Relaxed structures from a DFT study of a Si vacancy near the interface of SiO2 on Si(110)

They can include metastable forms and reference structures, such as a clean host or a free molecule. Learned potentials proposed many of the starting structures, and made any amorphous part.

A periodic cell (H6O73Si151, charge -2), relaxed in r2SCAN:
230
Lattice="10.8886 0 0 0 11.5491 0 -0.1241 0.8352 31.0585" pbc="T T T"
Si 1.478 4.098 0.584
Si 1.457 0.325 0.675
Si 7.889 2.164 0.696
Si 2.823 6.05 0.728
Si 7.918 6.091 0.674
Si 1.395 7.903 0.707
Si 2.866 2.204 0.822
Si 2.681 9.877 0.768
Si 8.027 9.933 0.846
Si 6.584 0.216 0.878
Si 6.63 4.139 0.883
Si 6.64 8.042 0.899
Si 9.442 2.208 2.53
Si 10.865 4.119 2.493
Si 9.463 6.047 2.497
Si 10.847 0.309 2.556
Si 10.83 7.965 2.58
Si 9.485 9.915 2.668
Si 5.307 0.259 2.809
Si 4.009 2.215 2.84
Si 5.361 4.126 2.821
Si 4.019 6.042 2.75
Si 5.331 8.001 2.82
Si 3.944 9.897 2.758
Si 1.222 4.125 4.55
Si 8.131 6.051 4.516
Si 1.228 0.299 4.585
Si 6.764 0.284 4.633
Si 8.143 2.205 4.585
Si 6.78 4.125 4.647
Si 2.592 6.046 4.609
Si 1.244 7.972 4.565
Si 2.575 9.912 4.641
Si 8.124 9.906 4.613
Si 2.586 2.214 4.669
Si 6.757 7.98 4.662
Si 5.366 0.289 6.528
Si 5.371 4.132 6.53
Si 10.787 4.108 6.522
Si 3.978 6.034 6.524
Si 9.457 6.051 6.478
Si 10.81 7.976 6.51
Si 3.972 9.932 6.547
Si 9.466 9.91 6.541
Si 10.788 0.309 6.551
Si 3.986 2.212 6.557
Si 9.399 2.205 6.628
Si 5.341 7.981 6.564
Si 6.741 0.306 8.425
Si 6.745 4.104 8.421
Si 8.101 6.042 8.409
Si 1.325 7.984 8.414
Si 6.757 7.981 8.449
Si 1.182 0.346 8.545
Si 2.625 2.213 8.482
Si 1.188 4.086 8.517
Si 2.612 6.011 8.456
Si 8.101 9.92 8.451
Si 2.606 9.96 8.488
Si 8.11 2.204 8.677
Si 4.065 2.202 10.347
Si 5.424 4.139 10.346
Si 4.055 6.053 10.322
Si 9.525 6.058 10.306
Si -0.021 7.982 10.327
Si 9.521 9.906 10.345
Si 5.404 7.981 10.365
Si 4.05 9.91 10.355
Si 5.424 11.815 10.354
Si 10.63 0.428 10.509
Si 10.64 3.985 10.469
Si 8.867 2.204 11.28
Si 7.028 0.42 12.074
Si 7.043 3.98 12.05
Si 2.682 2.207 12.24
Si 1.342 4.157 12.205
Si 2.721 6.057 12.234
Si 8.143 6.058 12.192
Si 8.144 9.904 12.231
Si 1.339 11.809 12.243
Si 1.362 7.984 12.254
Si 6.8 7.989 12.278
Si 2.717 9.906 12.28
Si 9.575 2.194 13.782
Si 5.583 4.053 13.992
Si 5.575 11.863 14
Si 4.16 2.178 14.07
Si 0.016 4.103 14.129
Si 4.193 6.019 14.068
Si 9.539 6.051 14.097
Si 9.535 9.909 14.148
Si 0.002 7.98 14.173
Si 5.447 7.992 14.197
Si 4.138 9.946 14.172
Si 0.018 11.842 14.172
Si 8.309 2.199 15.812
Si 1.535 4.096 15.927
Si 2.86 2.16 16.024
Si 6.86 4.071 15.968
Si 2.806 6.04 15.965
Si 8.115 6.053 15.964
Si 8.118 9.912 16.035
Si 6.847 11.878 15.979
Si 1.395 7.966 16.091
Si 2.755 9.915 16.13
Si 1.394 11.851 16.088
Si 6.744 7.992 16.178
Si 9.684 2.335 17.785
Si 0.235 4.187 17.803
Si 9.567 5.94 17.763
Si 5.538 4.104 17.934
Si 4.088 5.961 17.916
Si 10.756 7.967 17.938
Si 9.477 9.968 17.92
Si 5.53 11.798 17.942
Si 4.197 2.183 17.974
Si 0.005 11.837 17.997
Si 5.311 7.935 18.135
Si 4.035 9.989 18.137
O 8.621 2.763 18.995
O 8.703 5.516 19.125
H 3.302 2.204 19.174
O 6.443 4.167 19.334
O 1 4.319 19.286
O 3.161 5.854 19.283
O 6.511 11.684 19.277
O 8.63 10.075 19.356
O 0.86 11.641 19.409
O 3.152 10.325 19.525
Si 8.03 4.131 19.634
O 6.109 7.643 19.582
Si 1.934 5.309 20.164
Si 0.328 7.918 20.219
Si 7.493 10.825 20.215
Si 1.778 10.674 20.325
O 1.109 6.579 20.734
O 1.08 9.272 20.733
H 9.898 7.912 20.888
Si 6.136 8.175 21.094
O 6.71 9.688 21.073
O 8.359 4.057 21.206
O 8.116 11.867 21.295
O 2.483 4.502 21.449
O 4.658 8.227 21.784
O 1.931 11.435 21.751
O 6.989 7.191 22.086
O 4.938 3.946 22.331
O 3.07 2.087 22.37
Si 3.34 3.675 22.502
Si 8.74 4.564 22.67
Si 7.7 0.801 22.776
O 6.593 1.971 22.776
O 9.191 6.127 22.774
Si 2.067 0.962 22.944
Si 6.076 3.385 23.349
O 9.963 3.697 23.252
Si 8.111 7.236 23.268
Si 4.47 8.326 23.387
O 0.688 1.654 23.454
O 7.363 4.35 23.525
O 8.443 8.831 23.451
O 9.014 1.256 23.58
O 7.028 11.124 23.557
O 3.249 9.298 23.757
H 0.426 9.573 23.915
Si 10.191 2.273 23.987
O 2.935 4.043 24.041
O 4.103 6.86 23.995
O 5.846 8.884 24.053
Si 7.252 9.679 24.199
O 2.673 11.763 24.252
O 0.829 9.874 24.732
O 5.343 3.261 24.804
O 7.819 6.809 24.826
Si 2.406 10.244 24.764
Si 3.895 3.784 25.329
Si 3.587 6.683 25.528
O 10.092 2.519 25.595
O 1.984 6.922 25.637
O 7.619 9.91 25.757
O 10.252 7.12 25.939
O 9.016 4.854 26.149
O 4.006 5.219 26.081
Si 8.775 6.454 26.093
O 3.254 2.674 26.299
O 2.878 10.04 26.301
H 6.668 12.228 26.265
O 4.339 7.829 26.37
Si 0.783 7.045 26.714
Si 9.438 3.423 26.776
Si 6.782 10.865 26.783
O 5.329 10.226 26.973
Si 4.065 9.258 27.08
O 8.077 7.029 27.432
O 8.118 2.777 27.47
O 1.356 1.318 27.602
Si 2.639 2.289 27.736
O 0.859 5.782 27.702
O 1.004 8.32 27.668
O 10.473 3.592 28.011
O 7.484 10.873 28.236
O 9.857 12.029 28.391
O 2.172 3.65 28.486
O 9.683 9.428 28.525
O 3.731 1.495 28.63
Si 0.786 4.476 28.627
O 3.832 8.884 28.637
O 7.374 4.948 28.738
Si 7.436 3.35 28.831
Si 7.378 6.549 28.809
Si 0.537 12.127 28.785
O 5.904 2.855 28.903
O 5.858 7.119 28.885
Si 0.362 9.181 28.86
O 1.114 10.618 28.925
Si 8.924 10.804 28.921
Si 4.771 2.064 29.733
Si 4.719 7.983 29.664
O 8.245 7.002 30.111
O 0.668 1.332 30.21
O 8.279 2.914 30.154
O 0.546 4.858 30.177
O 0.487 8.501 30.315
O 3.71 7 30.463
O 8.809 10.876 30.523
O 5.491 0.894 30.579
O 3.946 3.029 30.731
O 5.483 8.991 30.663
H 3.493 10.719 30.677
H 5.558 5.023 30.798

A periodic cell (H6O73Si151, charge -2), relaxed in r2SCAN:
230
Lattice="10.8886 0 0 0 11.5491 0 -0.1241 0.8352 31.0585" pbc="T T T"
Si 1.506 0.318 0.638
Si 7.941 2.16 0.645
Si 1.525 4.098 0.559
Si 2.873 6.047 0.706
Si 7.969 6.085 0.662
Si 1.443 7.898 0.7
Si 2.731 9.87 0.74
Si 2.913 2.201 0.791
Si 8.08 9.927 0.832
Si 6.636 0.212 0.851
Si 6.684 4.134 0.873
Si 6.696 8.037 0.881
Si 0.022 0.3 2.513
Si 9.507 2.2 2.451
Si 0.033 4.119 2.459
Si 9.518 6.045 2.48
Si 0.008 7.953 2.582
Si 9.552 9.907 2.647
Si 4.075 6.04 2.724
Si 4.002 9.882 2.726
Si 5.356 0.248 2.781
Si 4.061 2.209 2.808
Si 5.409 4.123 2.808
Si 5.391 7.993 2.799
Si 1.307 0.277 4.527
Si 8.186 2.201 4.468
Si 1.291 4.123 4.506
Si 8.184 6.054 4.498
Si 6.819 0.272 4.601
Si 2.649 2.206 4.641
Si 6.842 4.123 4.626
Si 2.681 6.025 4.603
Si 1.314 7.951 4.57
Si 6.814 7.989 4.642
Si 2.641 9.893 4.612
Si 8.189 9.904 4.587
Si 9.488 2.18 6.436
Si -0.018 0.291 6.469
Si 5.416 0.273 6.503
Si 4.071 2.206 6.52
Si 10.855 4.111 6.462
Si 4.101 6.021 6.515
Si 9.508 6.043 6.46
Si 5.397 7.99 6.545
Si 10.856 7.973 6.503
Si 9.512 9.909 6.526
Si 5.512 4.08 6.57
Si 3.99 9.938 6.551
Si 6.794 0.255 8.401
Si 2.683 2.221 8.41
Si 1.343 4.157 8.401
Si 8.152 5.996 8.402
Si 2.705 6.074 8.407
Si 6.782 7.937 8.442
Si 1.341 8.021 8.428
Si 8.126 9.865 8.438
Si 1.119 0.458 8.533
Si 8.377 2.002 8.517
Si 6.932 3.977 8.481
Si 2.569 10.034 8.479
Si 10.18 1.157 10.281
Si 4.053 2.191 10.331
Si 10.825 3.88 10.276
Si 5.472 4.077 10.326
Si 4.095 6.028 10.314
Si 9.582 5.983 10.278
Si 10.812 8.062 10.314
Si 4.014 9.931 10.344
Si 9.53 10.15 10.308
Si 5.426 11.818 10.327
Si 5.395 7.985 10.35
Si 8.381 1.985 12.032
Si 1.106 0.436 12.077
Si 2.658 2.209 12.234
Si 6.943 3.973 12.159
Si 1.338 4.159 12.155
Si 8.166 5.995 12.162
Si 2.698 6.076 12.208
Si 1.33 8.022 12.216
Si 8.154 9.859 12.197
Si 2.565 10.029 12.206
Si 6.809 11.785 12.239
Si 6.799 7.944 12.253
Si 4.082 2.178 14.1
Si 9.516 2.167 14.083
Si -0.021 4.104 14.087
Si 5.489 4.064 14.067
Si 4.125 6.038 14.078
Si 9.507 6.046 14.097
Si 3.979 9.93 14.149
Si 9.505 9.896 14.138
Si 5.412 11.809 14.128
Si -0.02 7.973 14.161
Si 5.391 8.005 14.157
Si -0.001 11.821 14.154
Si 1.461 4.095 15.926
Si 2.782 2.158 16.046
Si 8.205 2.197 16.008
Si 6.787 4.091 16.027
Si 2.746 6.038 15.986
Si 8.066 6.058 15.959
Si 8.087 9.9 16.03
Si 6.781 11.844 16.041
Si 1.322 7.948 16.117
Si 1.339 11.835 16.094
Si 6.687 7.999 16.155
Si 2.68 9.885 16.151
Si 0.171 4.187 17.82
Si 9.498 5.938 17.778
Si 9.633 2.322 17.903
Si 4.033 5.971 17.941
Si 9.427 9.957 17.931
Si 4.127 2.175 17.993
Si 5.463 4.104 17.981
Si 10.697 7.953 17.971
Si -0.039 11.82 18.021
Si 5.462 11.785 17.986
Si 5.282 7.931 18.135
Si 3.989 9.966 18.142
O 8.617 2.756 19.144
O 8.611 5.514 19.123
H 3.235 2.189 19.194
O 0.978 4.332 19.28
O 3.096 5.922 19.303
O 8.55 10.079 19.343
O 6.426 11.693 19.332
O 6.382 4.128 19.37
O 0.84 11.611 19.413
O 3.119 10.279 19.536
O 6.086 7.653 19.584
Si 7.966 4.138 19.686
Si 1.893 5.32 20.181
Si 7.442 10.831 20.235
Si 0.28 7.911 20.256
Si 1.755 10.651 20.34
O 1.038 6.559 20.777
O 1.047 9.258 20.754
H 9.844 7.924 20.911
Si 6.111 8.173 21.102
O 6.679 9.687 21.101
O 8.272 4.131 21.257
O 8.096 11.869 21.297
O 2.482 4.498 21.441
O 1.951 11.442 21.738
O 4.632 8.221 21.786
O 6.972 7.193 22.095
O 4.942 3.972 22.345
O 3.089 2.09 22.373
Si 3.344 3.682 22.502
Si 8.723 4.594 22.71
Si 7.699 0.822 22.778
O 6.606 2.005 22.774
O 9.187 6.153 22.805
Si 2.075 0.963 22.934
O 9.961 3.709 23.231
Si 8.097 7.262 23.274
O 0.701 1.676 23.423
Si 6.079 3.407 23.366
Si 4.449 8.333 23.389
O 8.416 8.857 23.441
O 9.022 1.269 23.568
O 7.364 4.368 23.593
O 7.011 11.159 23.568
O 3.206 9.272 23.768
Si 10.205 2.284 23.962
O 2.929 4.052 24.038
O 4.12 6.859 24
O 5.819 8.918 24.045
Si 7.23 9.706 24.191
O 2.676 11.769 24.25
H 0.38 9.184 24.62
O 0.788 10.053 24.632
O 5.335 3.263 24.811
O 7.829 6.845 24.842
Si 2.387 10.257 24.76
Si 3.887 3.788 25.328
Si 3.606 6.69 25.532
O 10.123 2.536 25.57
O 2.002 6.954 25.631
O 7.612 9.919 25.748
O 10.29 7.165 25.92
O 9.082 4.886 26.132
O 3.995 5.22 26.087
Si 8.81 6.481 26.084
O 3.254 2.669 26.29
O 2.876 10.018 26.292
H 6.696 12.248 26.284
O 4.366 7.831 26.373
Si 9.468 3.437 26.749
Si 0.809 7.03 26.722
Si 6.79 10.877 26.784
O 5.326 10.258 26.957
Si 4.081 9.265 27.072
O 8.13 2.799 27.413
O 8.134 7.044 27.435
O 1.378 1.296 27.579
Si 2.656 2.268 27.727
O 0.877 5.744 27.666
O 1.029 8.293 27.689
O 10.486 3.575 28.003
O 7.498 10.854 28.233
O 9.877 12.015 28.363
O 2.188 3.624 28.485
O 9.705 9.415 28.507
O 3.754 1.476 28.616
Si 0.805 4.453 28.617
O 3.866 8.895 28.633
O 7.38 4.954 28.697
Si 7.449 3.356 28.782
Si 7.416 6.553 28.796
Si 0.555 12.113 28.764
O 5.923 2.846 28.851
O 5.905 7.141 28.865
Si 0.379 9.17 28.869
O 1.132 10.605 28.916
Si 8.946 10.793 28.903
Si 4.807 2.054 29.704
Si 4.763 7.993 29.651
O 8.3 2.914 30.095
O 8.294 6.981 30.097
O 0.696 1.327 30.182
O 0.575 4.862 30.159
O 0.497 8.5 30.326
O 3.76 6.999 30.442
O 5.543 0.893 30.55
O 8.856 10.871 30.504
H 3.54 10.704 30.647
O 3.994 3.028 30.701
O 5.528 8.996 30.653
H 5.607 5.027 30.792

A periodic cell (H6O73Si151, charge -1, net moment 1 μB), relaxed in r2SCAN:
230
Lattice="10.8886 0 0 0 11.5491 0 -0.1241 0.8352 31.0585" pbc="T T T"
Si 1.488 0.35 0.64
Si 7.922 2.195 0.639
Si 1.51 4.132 0.55
Si 2.856 6.084 0.698
Si 7.952 6.121 0.657
Si 1.423 7.932 0.7
Si 2.71 9.904 0.747
Si 2.896 2.234 0.788
Si 8.062 9.963 0.831
Si 6.621 0.246 0.857
Si 6.665 4.171 0.861
Si 6.678 8.075 0.882
Si 9.493 2.245 2.434
Si 0.003 0.343 2.525
Si 0.016 4.166 2.451
Si 9.497 6.093 2.481
Si 10.875 8.002 2.583
Si 4.058 6.091 2.715
Si 3.976 9.929 2.738
Si 9.53 9.953 2.653
Si 5.335 0.288 2.783
Si 4.044 2.249 2.805
Si 5.383 4.17 2.79
Si 5.372 8.044 2.802
Si 8.149 2.252 4.427
Si 1.281 0.335 4.549
Si 1.289 4.179 4.485
Si 8.154 6.108 4.495
Si 6.795 0.315 4.602
Si 2.633 2.251 4.638
Si 6.811 4.176 4.607
Si 2.659 6.096 4.585
Si 1.292 8.011 4.566
Si 2.619 9.952 4.632
Si 8.174 9.954 4.599
Si 6.786 8.051 4.652
Si 9.472 2.254 6.364
Si 10.845 4.176 6.427
Si 9.493 6.102 6.443
Si 5.411 0.314 6.522
Si 10.833 0.354 6.5
Si 4.038 2.239 6.525
Si 5.432 4.155 6.518
Si 4.083 6.11 6.485
Si 10.85 8.025 6.507
Si 9.504 9.958 6.539
Si 5.387 8.076 6.571
Si 3.941 10.01 6.594
Si 8.191 2.198 8.336
Si 1.372 4.226 8.336
Si 6.81 0.28 8.418
Si 2.654 2.255 8.427
Si 6.808 4.126 8.422
Si 2.728 6.138 8.395
Si 8.13 6.076 8.373
Si 1.333 8.051 8.436
Si 6.807 8.037 8.458
Si 8.231 9.942 8.521
Si 1.006 0.56 8.621
Si 2.505 10.098 8.552
Si 9.857 1.969 10.008
Si 0.002 4.088 10.232
Si 4.042 2.184 10.332
Si 5.438 4.091 10.328
Si 4.093 6.044 10.316
Si 9.521 6.027 10.273
Si 5.428 11.819 10.323
Si -0.028 7.971 10.353
Si 5.417 7.99 10.355
Si 4.026 9.918 10.362
Si 9.707 10.027 10.422
Si 8.367 2.027 12.013
Si 1.177 11.669 12.077
Si 2.608 2.05 12.195
Si 6.917 3.989 12.155
Si 1.359 4.057 12.168
Si 2.723 5.984 12.222
Si 8.161 5.991 12.184
Si 8.213 9.823 12.218
Si 6.861 11.752 12.195
Si 1.372 7.915 12.257
Si 6.806 7.938 12.269
Si 2.683 9.875 12.295
Si 9.575 2.103 14.039
Si 4.071 2.098 14.063
Si 5.483 3.991 14.073
Si -0.002 4.058 14.089
Si 4.148 5.974 14.095
Si 9.525 5.999 14.104
Si 0.031 11.729 14.13
Si 5.464 11.768 14.107
Si 0.004 7.917 14.183
Si 5.439 7.928 14.198
Si 4.072 9.848 14.208
Si 9.517 9.832 14.18
Si 1.488 4.036 15.922
Si 2.806 2.096 16.032
Si 8.245 2.132 15.972
Si 6.811 4.016 16.017
Si 2.765 5.983 15.995
Si 8.091 5.985 15.967
Si 6.808 11.796 16.033
Si 1.35 7.899 16.133
Si 8.095 9.841 16.056
Si 1.357 11.781 16.085
Si 6.723 7.923 16.185
Si 2.711 9.84 16.169
Si 0.199 4.134 17.818
Si 9.528 5.882 17.781
Si 9.663 2.271 17.885
Si 4.058 5.916 17.947
Si 9.444 9.913 17.948
Si 4.146 2.123 17.984
Si 5.488 4.046 17.981
Si 10.713 7.907 17.977
Si 5.489 11.742 17.981
Si -0.014 11.768 18.015
Si 5.297 7.88 18.15
Si 4.014 9.926 18.162
O 8.626 2.707 19.106
O 8.633 5.462 19.117
H 3.24 2.136 19.173
O 1.009 4.278 19.27
O 3.121 5.865 19.305
O 6.471 11.66 19.309
O 6.405 4.077 19.367
O 8.589 10.048 19.367
O 0.871 11.565 19.398
O 6.096 7.611 19.594
O 3.158 10.259 19.555
Si 7.991 4.084 19.682
Si 1.909 5.273 20.181
Si 7.465 10.803 20.243
Si 0.299 7.875 20.261
Si 1.781 10.619 20.348
O 1.085 9.215 20.743
O 1.049 6.513 20.761
H 9.867 7.899 20.919
Si 6.114 8.148 21.11
O 6.683 9.662 21.09
O 8.316 4.073 21.247
O 8.101 11.851 21.304
O 2.482 4.46 21.447
O 1.946 11.418 21.741
O 4.632 8.201 21.786
O 6.972 7.168 22.099
O 4.942 3.946 22.345
O 3.09 2.062 22.378
Si 3.347 3.652 22.512
Si 8.734 4.569 22.705
Si 7.701 0.803 22.786
O 6.603 1.982 22.781
O 9.188 6.131 22.791
Si 2.071 0.942 22.94
O 9.97 3.697 23.248
Si 8.101 7.239 23.273
O 0.697 1.656 23.428
Si 6.08 3.389 23.368
Si 4.449 8.317 23.391
O 8.419 8.834 23.44
O 9.019 1.258 23.579
O 7.367 4.353 23.572
O 7.015 11.134 23.566
O 3.207 9.26 23.764
Si 10.205 2.268 23.975
O 2.932 4.031 24.044
O 4.115 6.846 24.007
O 5.822 8.897 24.042
Si 7.234 9.683 24.193
O 2.669 11.75 24.256
H 0.372 9.16 24.597
O 0.78 10.028 24.618
O 5.342 3.261 24.818
O 7.83 6.823 24.839
Si 2.378 10.236 24.755
Si 3.892 3.782 25.335
Si 3.605 6.687 25.541
O 10.118 2.524 25.583
O 2.003 6.965 25.646
O 7.61 9.9 25.752
O 10.287 7.173 25.918
O 9.09 4.886 26.14
O 3.989 5.216 26.094
Si 8.813 6.479 26.085
O 3.26 2.667 26.302
O 2.86 10 26.29
H 6.707 12.244 26.258
O 4.372 7.827 26.381
Si 0.802 7.041 26.726
Si 9.464 3.435 26.754
Si 6.785 10.876 26.77
O 5.314 10.27 26.937
Si 4.078 9.268 27.063
O 8.117 2.813 27.417
O 8.133 7.051 27.433
O 1.366 1.308 27.589
Si 2.646 2.277 27.734
O 0.862 5.749 27.664
O 1.011 8.299 27.705
O 10.477 3.573 28.014
O 7.479 10.866 28.229
O 9.859 12.033 28.365
O 2.179 3.635 28.492
O 9.685 9.431 28.515
O 3.736 1.488 28.637
Si 0.793 4.461 28.615
O 3.862 8.918 28.63
O 7.369 4.975 28.711
Si 7.434 3.376 28.779
Si 7.412 6.574 28.795
Si 0.537 12.129 28.769
O 5.908 2.868 28.857
O 5.904 7.169 28.875
Si 0.358 9.186 28.872
O 1.112 10.621 28.929
Si 8.926 10.811 28.901
Si 4.756 8.021 29.649
Si 4.793 2.078 29.71
O 8.284 2.933 30.097
O 8.287 7.009 30.1
O 0.669 1.344 30.192
O 0.562 4.883 30.157
O 0.469 8.526 30.338
O 3.749 7.029 30.443
O 8.834 10.899 30.505
O 5.527 0.921 30.563
O 3.985 3.058 30.711
O 5.507 9.027 30.661
H 3.534 10.74 30.667
H 5.589 5.065 30.78

A periodic cell (H6O73Si151, charge -1, net moment 1 μB), relaxed in r2SCAN:
230
Lattice="10.8886 0 0 0 11.5491 0 -0.1241 0.8352 31.0585" pbc="T T T"
Si 1.544 4.138 0.538
Si 1.524 0.358 0.641
Si 7.964 2.205 0.666
Si 2.896 6.086 0.701
Si 8 6.137 0.655
Si 1.469 7.941 0.704
Si 2.755 9.916 0.741
Si 2.93 2.244 0.788
Si 8.099 9.975 0.831
Si 6.661 0.26 0.876
Si 6.714 4.184 0.875
Si 6.717 8.086 0.872
Si 0.06 4.168 2.435
Si 0.046 0.351 2.53
Si 9.533 2.252 2.484
Si 9.556 6.1 2.471
Si 0.041 8.017 2.591
Si 9.573 9.961 2.647
Si 4.109 6.095 2.714
Si 4.026 9.945 2.729
Si 5.385 0.306 2.81
Si 4.083 2.257 2.807
Si 5.434 4.169 2.805
Si 5.413 8.052 2.789
Si 8.221 2.255 4.522
Si 1.34 4.189 4.454
Si 8.207 6.101 4.472
Si 1.32 0.344 4.551
Si 6.853 0.335 4.633
Si 2.68 2.259 4.644
Si 6.863 4.172 4.627
Si 2.703 6.101 4.577
Si 1.356 8.037 4.575
Si 6.846 8.032 4.622
Si 2.696 9.985 4.637
Si 8.209 9.957 4.587
Si 0.005 4.194 6.375
Si 9.518 6.111 6.433
Si -0.014 0.344 6.503
Si 4.089 2.247 6.537
Si 9.542 2.286 6.507
Si 5.482 4.155 6.535
Si 4.095 6.082 6.492
Si -0.013 8.029 6.49
Si 5.425 8.04 6.51
Si 4.114 10.012 6.549
Si 9.526 9.962 6.525
Si 5.555 0.392 6.603
Si 1.317 4.147 8.324
Si 8.11 6.161 8.344
Si 2.681 2.219 8.422
Si 2.7 6.062 8.391
Si 1.361 8.004 8.406
Si 6.759 8.073 8.43
Si 2.688 9.957 8.444
Si 8.155 9.98 8.446
Si 1.273 0.32 8.484
Si 6.846 4.184 8.459
Si 6.99 0.485 8.555
Si 8.502 2.489 8.663
Si 10.534 3.924 9.988
Si 9.479 6.027 10.236
Si 5.451 0.292 10.348
Si 4.053 2.197 10.33
Si 5.428 4.119 10.341
Si 4.044 6.031 10.316
Si -0.025 7.943 10.317
Si 4.068 9.918 10.349
Si 9.527 9.885 10.346
Si 10.702 0.365 10.389
Si 5.394 7.971 10.353
Si 8.263 2.049 11.998
Si 1.117 3.973 12.022
Si 2.616 2.145 12.197
Si 6.85 3.987 12.204
Si 2.574 5.922 12.153
Si 8.119 5.98 12.168
Si 1.323 7.919 12.245
Si 8.123 9.839 12.237
Si 1.281 11.752 12.215
Si 6.765 7.92 12.269
Si 2.679 9.855 12.264
Si 6.796 11.789 12.267
Si 9.454 2.112 14.031
Si 4.026 2.134 14.092
Si 5.41 4.035 14.096
Si 10.804 4.036 14.055
Si 4.014 5.958 14.064
Si 9.474 5.997 14.085
Si 5.377 11.765 14.139
Si -0.048 7.917 14.175
Si 5.352 7.903 14.171
Si 4.009 9.841 14.216
Si 9.474 9.836 14.164
Si -0.049 11.764 14.162
Si 1.411 4.042 15.895
Si 2.739 2.113 16.043
Si 8.179 2.136 15.992
Si 6.752 4.031 16.029
Si 2.687 5.99 15.996
Si 8.044 5.988 15.955
Si 8.028 9.84 16.032
Si 6.742 11.8 16.049
Si 1.277 7.902 16.138
Si 1.301 11.789 16.097
Si 6.657 7.913 16.159
Si 2.642 9.835 16.167
Si 0.137 4.135 17.81
Si 9.469 5.885 17.778
Si 9.598 2.273 17.897
Si 4.001 5.925 17.942
Si 9.377 9.911 17.93
Si 4.086 2.132 17.991
Si 5.431 4.054 17.991
Si 10.647 7.911 17.981
Si 5.425 11.745 17.995
Si 10.81 11.767 18.02
Si 5.251 7.883 18.141
Si 3.956 9.922 18.155
O 8.567 2.708 19.122
O 8.56 5.466 19.104
H 3.184 2.144 19.184
O 0.975 4.279 19.248
O 3.067 5.89 19.303
O 8.512 10.055 19.341
O 6.392 11.668 19.335
O 6.343 4.078 19.382
O 0.805 11.548 19.402
O 3.092 10.24 19.545
O 6.062 7.622 19.582
Si 7.931 4.09 19.686
Si 1.864 5.274 20.174
Si 7.411 10.811 20.242
Si 0.244 7.87 20.264
Si 1.725 10.608 20.349
O 0.988 6.503 20.758
O 1.027 9.208 20.757
H 9.809 7.894 20.917
Si 6.09 8.146 21.103
O 6.651 9.663 21.098
O 8.278 4.088 21.245
O 8.072 11.854 21.292
O 2.452 4.459 21.435
O 1.913 11.417 21.733
O 4.611 8.195 21.782
O 6.956 7.17 22.09
O 4.919 3.951 22.333
O 3.07 2.062 22.363
Si 3.324 3.653 22.5
Si 8.713 4.577 22.699
Si 7.683 0.812 22.776
O 6.59 1.994 22.769
O 9.175 6.137 22.78
Si 2.053 0.941 22.93
O 9.949 3.7 23.235
Si 8.09 7.246 23.263
O 0.683 1.661 23.418
Si 6.063 3.4 23.355
Si 4.44 8.319 23.386
O 8.405 8.842 23.421
O 9.006 1.261 23.564
O 7.347 4.366 23.57
O 6.998 11.146 23.562
O 3.198 9.259 23.763
Si 10.191 2.273 23.963
O 2.916 4.029 24.036
O 4.119 6.847 24.004
O 5.814 8.904 24.034
Si 7.224 9.691 24.181
O 2.657 11.751 24.244
H 0.374 9.157 24.618
O 0.778 10.027 24.639
O 5.33 3.268 24.805
O 7.84 6.834 24.834
Si 2.377 10.239 24.758
Si 3.881 3.785 25.325
Si 3.609 6.694 25.538
O 10.115 2.526 25.572
O 2.01 6.986 25.635
O 7.615 9.905 25.737
O 10.3 7.178 25.916
O 9.099 4.891 26.136
O 3.978 5.217 26.087
Si 8.824 6.484 26.077
O 3.267 2.666 26.298
O 2.877 10.009 26.288
H 6.724 12.25 26.258
O 4.382 7.829 26.379
Si 0.816 7.048 26.723
Si 9.483 3.441 26.751
Si 6.803 10.88 26.764
O 5.331 10.274 26.937
Si 4.094 9.272 27.061
O 8.15 2.816 27.437
O 8.15 7.056 27.427
O 1.402 1.305 27.6
O 0.897 5.749 27.649
Si 2.678 2.279 27.74
O 1.027 8.298 27.712
O 10.511 3.578 27.999
O 7.508 10.866 28.218
O 9.89 12.034 28.358
O 2.21 3.637 28.497
O 9.709 9.432 28.527
O 3.781 1.501 28.638
Si 0.825 4.466 28.606
O 3.886 8.919 28.628
O 7.413 4.98 28.727
Si 7.481 3.381 28.805
Si 7.441 6.58 28.796
Si 0.565 12.13 28.774
O 5.957 2.87 28.883
O 5.93 7.165 28.871
Si 0.382 9.187 28.882
O 1.138 10.62 28.937
Si 8.952 10.818 28.896
Si 4.787 8.025 29.644
Si 4.83 2.087 29.723
O 8.335 2.947 30.124
O 0.594 4.894 30.146
O 8.319 7.026 30.095
O 0.693 1.345 30.197
O 0.503 8.529 30.349
O 3.786 7.034 30.445
O 8.859 10.921 30.498
O 5.552 0.932 30.592
O 5.55 9.033 30.647
O 4.019 3.074 30.712
H 3.569 10.751 30.653
H 5.633 5.074 30.798
